Relaxed surfaces of ZrNi2Be3 (P6/mmm)

Miller indices refer to the conventional cell with roughly a = 4.7 Å, c = 3.5 Å. A slab's termination, or an adsorbate's site, needn't be the most stable one. Unless it was free, the lattice is the bulk crystal's, which may come from another functional.

A (0001) slab (9 Be, 6 Ni and 3 Zr atoms), relaxed in r2SCAN+rVV10 with the first 6 atoms held:
18
Lattice="4.589 0 0 -2.2945 3.9742 0 0 0 24.1533" pbc="T T F"
Zr 0 0 11.161
Ni 2.295 1.325 11.161
Ni 0 2.649 11.161
Be 2.295 0 12.992
Be -1.147 1.987 12.992
Be 1.147 1.987 12.992
Zr 0 0 7.562
Ni 2.295 1.325 7.569
Ni 0 2.649 7.569
Be 2.295 0 9.34
Be -1.147 1.987 9.34
Be 1.147 1.987 9.34
Zr 0 0 14.814
Ni 2.295 1.325 14.841
Ni 0 2.649 14.841
Be 2.295 0 16.547
Be -1.147 1.987 16.547
Be 1.147 1.987 16.547

A (11-21) slab (36 Be, 24 Ni and 12 Zr atoms), relaxed in r2SCAN+rVV10:
72
Lattice="7.9484 0 0 0 8.6417 0 0 0 26.6655" pbc="T T F"
Be 0 8.32 7.768
Zr 0 2.403 8.537
Ni 2.69 2.487 8.545
Ni 5.259 2.487 8.545
Ni 1.293 6.761 8.548
Ni 6.655 6.761 8.548
Be 1.947 0.341 8.555
Be 6.001 0.341 8.555
Be 2.019 4.647 8.598
Be 5.929 4.647 8.598
Zr 3.974 6.689 8.578
Be 3.974 0.884 9.432
Be 0 5.239 9.466
Be 1.988 1.52 10.418
Be 5.961 1.52 10.418
Ni 1.288 3.666 10.396
Zr 3.974 3.708 10.395
Ni 6.66 3.666 10.396
Be 2.023 5.828 10.44
Be 5.926 5.828 10.44
Zr 0 8.037 10.42
Ni 2.676 7.987 10.384
Ni 5.273 7.987 10.384
Be 0 2.09 11.386
Be 3.974 6.407 11.383
Zr 3.974 0.552 12.35
Ni 1.329 0.56 12.369
Ni 6.62 0.56 12.369
Be 1.976 2.719 12.363
Be 5.972 2.719 12.363
Zr 0 4.888 12.36
Ni 2.642 4.863 12.376
Ni 5.306 4.863 12.376
Be 2.008 7.046 12.357
Be 5.941 7.046 12.357
Be 3.974 3.318 13.34
Be 0 7.648 13.326
Zr 0 1.772 14.316
Ni 2.645 1.764 14.297
Ni 5.303 1.764 14.297
Be 1.967 3.92 14.309
Be 5.982 3.92 14.309
Ni 1.332 6.103 14.29
Zr 3.974 6.078 14.306
Ni 6.616 6.103 14.29
Be 1.998 8.247 14.302
Be 5.95 8.247 14.302
Be 3.974 0.235 15.279
Be 0 4.559 15.283
Be 1.986 0.804 16.248
Be 5.962 0.804 16.248
Zr 3.974 2.929 16.245
Be 1.952 5.138 16.225
Be 5.997 5.138 16.225
Ni 1.298 2.979 16.281
Ni 6.65 2.979 16.281
Zr 0 7.258 16.27
Ni 2.686 7.3 16.269
Ni 5.262 7.3 16.269
Be 0 1.44 17.233
Be 3.974 5.727 17.2
Be 2.027 1.984 18.11
Be 5.921 1.984 18.11
Ni 2.681 4.205 18.118
Ni 5.268 4.205 18.118
Zr 0 4.277 18.088
Be 1.955 6.319 18.068
Be 5.993 6.319 18.068
Ni 1.285 8.479 18.121
Ni 6.664 8.479 18.121
Zr 3.974 8.563 18.128
Be 3.974 2.646 18.898

A (20-21) slab (36 Be, 24 Ni and 12 Zr atoms), relaxed in r2SCAN+rVV10:
72
Lattice="4.589 0 0 0 16.6631 0 0 0 25.4788" pbc="T T F"
Zr 0 0.013 7.701
Ni 2.295 3.844 8.213
Ni 0 12.122 8.215
Be 2.295 1.569 8.442
Be 1.157 14.08 8.438
Be 3.432 14.08 8.438
Be 1.152 5.751 8.474
Be 3.437 5.751 8.474
Be 0 9.88 8.528
Ni 2.295 16.009 8.647
Ni 0 7.684 8.785
Zr 0 3.16 9.231
Zr 2.295 11.559 9.256
Ni 2.295 7.105 9.771
Ni 0 15.397 9.823
Be 1.138 0.664 10.116
Be 3.451 0.664 10.116
Be 2.295 4.826 10.136
Be 0 13.152 10.132
Be 1.139 8.953 10.18
Be 3.45 8.953 10.18
Ni 2.295 2.587 10.437
Ni 0 10.885 10.434
Zr 0 6.425 10.985
Zr 2.295 14.749 10.986
Ni 0 1.968 11.581
Ni 2.295 10.287 11.55
Be 1.135 3.885 11.871
Be 3.454 3.885 11.871
Be 2.295 8.038 11.882
Be 1.157 12.208 11.881
Be 3.432 12.208 11.881
Be 0 16.383 11.86
Ni 2.295 5.793 12.145
Ni 0 14.122 12.15
Zr 2.295 1.325 12.714
Zr 0 9.651 12.764
Ni 0 5.183 13.334
Ni 2.295 13.517 13.329
Be 0 2.938 13.597
Be 1.159 7.091 13.607
Be 3.43 7.091 13.607
Be 2.295 11.256 13.619
Be 1.138 15.431 13.598
Be 3.451 15.431 13.598
Ni 0 0.689 13.929
Ni 2.295 9.008 13.898
Zr 2.295 4.551 14.494
Zr 0 12.89 14.492
Ni 2.295 0.091 15.045
Ni 0 8.389 15.042
Be 1.155 2.023 15.299
Be 3.434 2.023 15.299
Be 0 6.15 15.343
Be 2.295 14.487 15.347
Be 1.157 10.312 15.363
Be 3.432 10.312 15.363
Ni 0 3.871 15.708
Ni 2.295 12.242 15.656
Zr 2.295 7.816 16.248
Zr 0 16.08 16.222
Ni 2.295 3.292 16.694
Ni 0 11.63 16.832
Be 2.295 1.096 16.95
Be 1.142 5.225 17.005
Be 3.447 5.225 17.005
Be 0 9.407 17.037
Be 1.138 13.559 17.041
Be 3.451 13.559 17.041
Ni 0 7.132 17.266
Ni 2.295 15.517 17.264
Zr 2.295 10.963 17.778
